Relaxed surfaces of Li2PdO3 (C2/m)

Miller indices refer to the conventional cell with roughly a = 5.1 Å, b = 8.8 Å, c = 5.0 Å, beta = 109.6°. A slab's termination, or an adsorbate's site, needn't be the most stable one. Unless it was free, the lattice is the bulk crystal's, which may come from another functional.

A (10-1) slab (20 Li, 30 O and 10 Pd atoms), relaxed in r2SCAN+rVV10:
60
Lattice="5.8397 0 0 0 8.809 0 0 0 22.7053" pbc="T T F"
O 0.087 0 7.162
O 2.813 0 7.226
Pd 1.475 1.484 7.217
Li 4.328 1.515 7.211
O 2.861 2.864 7.158
Li 1.53 4.404 7.202
Li 4.143 4.404 7.187
O 2.861 5.945 7.158
Pd 1.475 7.324 7.217
Li 4.328 7.294 7.211
O 0.041 2.885 7.273
O 0.041 5.924 7.273
Li 5.748 0 9.204
O 1.369 1.508 9.158
Li 2.904 2.971 9.183
Li 2.904 5.838 9.183
O 1.369 7.301 9.158
Li 2.955 0 9.256
Pd 5.806 2.937 9.269
O 1.336 4.404 9.305
O 4.461 4.404 9.27
Pd 5.806 5.872 9.269
O 4.382 1.523 9.351
O 4.382 7.286 9.351
O 2.93 0 11.329
O 5.75 2.86 11.296
O 5.75 5.949 11.296
O 5.712 0 11.377
Li 1.401 1.424 11.353
Pd 4.321 1.467 11.353
O 2.891 2.86 11.409
Li 1.401 4.404 11.353
Li 4.321 4.404 11.353
O 2.891 5.949 11.409
Pd 4.321 7.342 11.353
Li 1.401 7.385 11.353
Li 5.687 0 13.449
O 4.26 1.523 13.355
Pd 2.836 2.937 13.436
O 1.466 4.404 13.4
O 4.181 4.404 13.436
Pd 2.836 5.872 13.436
O 4.26 7.286 13.355
Li 2.894 0 13.501
O 1.433 1.508 13.548
Li 5.737 2.971 13.522
Li 5.737 5.838 13.522
O 1.433 7.301 13.548
O 2.761 2.885 15.432
O 2.761 5.924 15.432
O 2.715 0 15.543
O 5.828 0 15.479
Pd 1.327 1.484 15.488
Li 4.314 1.515 15.494
O 5.781 2.864 15.547
Li 1.272 4.404 15.504
Li 4.499 4.404 15.519
O 5.781 5.945 15.547
Pd 1.327 7.324 15.488
Li 4.314 7.294 15.494

A (131) slab (20 Li, 30 O and 10 Pd atoms), relaxed in r2SCAN+rVV10:
60
Lattice="6.5349 0 0 2.5764 7.8795 0 0 0 22.7002" pbc="T T F"
Li 4.566 0.741 7.19
O 2.653 1.256 7.151
Li 0.797 2.052 7.205
Li 3.138 3.237 7.198
O 7.802 4.016 7.173
Pd 5.937 4.627 7.217
O 4.038 5.332 7.163
Li 2.029 5.826 7.228
O 6.454 6.548 7.223
Pd 4.604 7.28 7.211
O 5.271 2.728 7.273
O 2.681 7.877 7.266
Li 2.631 1.374 9.166
Li 1.373 3.953 9.174
O 5.856 4.554 9.157
Li 3.879 5.243 9.216
O 4.517 7.261 9.154
Pd 0.034 0.022 9.264
O 4.715 0.728 9.276
O 7.125 1.949 9.278
Pd 5.246 2.647 9.264
O 3.337 3.267 9.343
O 1.973 6 9.35
Li 6.551 6.615 9.292
Li 0.659 1.988 11.288
O 5.182 2.69 11.301
Pd 3.262 3.293 11.349
O 1.378 3.991 11.335
O 2.596 7.819 11.288
Li 4.587 0.666 11.35
O 2.619 1.393 11.412
Li 5.875 4.606 11.35
O 3.837 5.22 11.365
Pd 1.953 5.919 11.351
O 6.568 6.521 11.399
Li 4.556 7.224 11.412
O 4.458 0.605 13.424
Pd 2.604 1.31 13.436
Li 5.199 2.597 13.408
O 3.242 3.212 13.35
O 8.413 5.944 13.357
Pd 6.504 6.565 13.436
O 4.625 7.262 13.422
O 0.698 1.951 13.546
Li 1.336 3.969 13.484
O 5.894 4.658 13.543
Li 3.842 5.258 13.526
Li 2.584 7.837 13.534
O 2.534 1.335 15.434
O 6.479 6.484 15.428
O 6.52 0.077 15.549
Li 4.608 0.591 15.51
Pd 7.146 1.932 15.489
O 5.295 2.663 15.477
Li 3.186 3.386 15.472
O 7.712 3.88 15.538
Pd 5.813 4.585 15.483
O 3.948 5.196 15.527
Li 2.077 5.975 15.502
Li 4.418 7.16 15.495

A (111) slab (16 Li, 24 O and 8 Pd atoms), relaxed in r2SCAN+rVV10 with the first 20 atoms held:
48
Lattice="5.0876 0 0 1.6879 7.5609 0 0 0 25.3659" pbc="T T F"
Pd 0.846 2.638 10.835
O 5.151 4.484 10.78
Li 4.205 6.405 10.846
O 1.73 0.837 10.853
O 2.507 3.295 11.741
Li 1.72 5.288 11.749
Pd 3.391 1.494 11.759
O 5.861 7.209 11.815
O 5.053 2.25 12.601
Li 0.849 0.351 12.683
Li 4.237 4.132 12.683
O 3.421 6.014 12.765
O 2.613 1.055 13.551
Li 1.667 2.976 13.617
O 5.967 4.969 13.625
Pd 5.083 6.77 13.607
Li 4.269 1.859 14.52
Pd 2.54 5.626 14.531
O 6.744 7.427 14.512
O 3.323 3.78 14.586
O 1.744 5.356 7.232
Li 6.201 7.108 7.298
O 0.939 0.368 7.968
Pd 3.385 6.069 8.045
O 4.323 4.281 8.104
Li 5.29 2.23 8.161
O 5.092 6.767 8.865
Li 2.425 1.087 9.032
Pd 5.95 4.928 8.951
O 1.64 3.08 9.07
Li 0.014 0.038 9.845
Li 3.41 3.728 9.825
O 2.568 5.711 9.77
O 4.27 1.877 9.974
O 4.21 6.385 15.386
Li 5.057 4.502 15.46
Li 1.75 0.703 15.632
O 0.892 2.58 15.605
O 3.463 1.541 16.346
Li 5.953 7.267 16.281
Pd 2.583 3.324 16.429
O 1.756 5.184 16.365
Li 3.207 6.231 17.125
O 0.658 0.295 17.306
Pd 5.131 2.126 17.29
O 4.239 4.012 17.272
Li 5.863 4.594 17.973
O 1.653 2.929 18.134

A (10-1) slab (32 Li, 48 O and 16 Pd atoms), relaxed in r2SCAN+rVV10 with the first 30 atoms held:
96
Lattice="5.8397 0 0 0 8.809 0 0 0 28.9225" pbc="T T F"
O 5.694 0 11.373
O 2.899 2.877 11.42
O 2.899 5.932 11.42
Li 2.841 0 13.425
Li 5.761 0 13.425
O 4.263 1.527 13.357
Pd 2.841 2.936 13.425
Li 5.761 2.969 13.425
O 1.468 4.404 13.404
O 4.215 4.404 13.446
Li 5.761 5.84 13.425
Pd 2.841 5.873 13.425
O 4.263 7.282 13.357
O 1.419 1.527 13.493
O 1.419 7.282 13.493
O 2.783 2.877 15.43
O 2.783 5.932 15.43
O 2.735 0 15.518
O 5.828 0 15.477
Li 4.281 1.436 15.497
Pd 1.362 1.469 15.497
Li 1.362 4.404 15.497
Li 4.281 4.404 15.497
Pd 1.362 7.34 15.497
Li 4.281 7.373 15.497
O 5.78 2.877 15.565
O 5.78 5.932 15.565
O 1.304 1.527 17.502
O 4.348 4.404 17.549
O 1.304 7.282 17.502
O 0.085 0 7.165
O 2.811 0 7.228
Pd 1.473 1.484 7.216
Li 4.326 1.513 7.207
O 2.859 2.863 7.153
Li 1.527 4.404 7.194
Li 4.141 4.404 7.18
O 2.859 5.946 7.153
Pd 1.473 7.325 7.216
Li 4.326 7.296 7.207
O 0.038 2.883 7.269
O 0.038 5.926 7.269
Li 5.754 0 9.21
O 1.368 1.511 9.157
Li 2.901 2.969 9.168
Li 2.901 5.84 9.168
O 1.368 7.298 9.157
Li 2.94 0 9.263
Pd 5.804 2.938 9.264
O 1.335 4.404 9.297
O 4.457 4.404 9.261
Pd 5.804 5.871 9.264
O 4.377 1.527 9.351
O 4.377 7.282 9.351
O 2.936 0 11.323
O 5.746 2.869 11.289
Li 1.412 4.404 11.336
O 5.746 5.94 11.289
Li 1.389 1.434 11.437
Pd 4.32 1.47 11.35
Li 4.325 4.404 11.35
Pd 4.32 7.339 11.35
Li 1.389 7.375 11.437
Li 2.813 2.971 17.485
Li 2.813 5.838 17.485
Li 2.791 0 17.587
Li 5.718 0 17.572
O 4.296 1.536 17.634
Pd 5.723 2.934 17.572
O 1.267 4.404 17.6
Pd 5.723 5.875 17.572
O 4.296 7.273 17.634
O 2.868 0 19.626
O 5.665 2.878 19.572
O 5.665 5.931 19.572
O 5.585 0 19.661
Pd 4.239 1.466 19.658
Li 1.263 4.404 19.66
Li 4.289 4.404 19.712
Pd 4.239 7.343 19.658
Li 1.302 1.435 19.754
O 2.835 2.893 19.766
O 2.835 5.915 19.766
Li 1.302 7.374 19.754
Li 0.062 0 21.743
Li 2.675 0 21.729
O 4.165 1.521 21.653
Pd 2.73 2.921 21.707
Li 5.717 2.892 21.716
O 1.391 4.404 21.695
Pd 2.73 5.888 21.707
Li 5.717 5.917 21.716
O 4.165 7.288 21.653
O 1.344 1.541 21.77
O 4.118 4.404 21.757
O 1.344 7.268 21.77
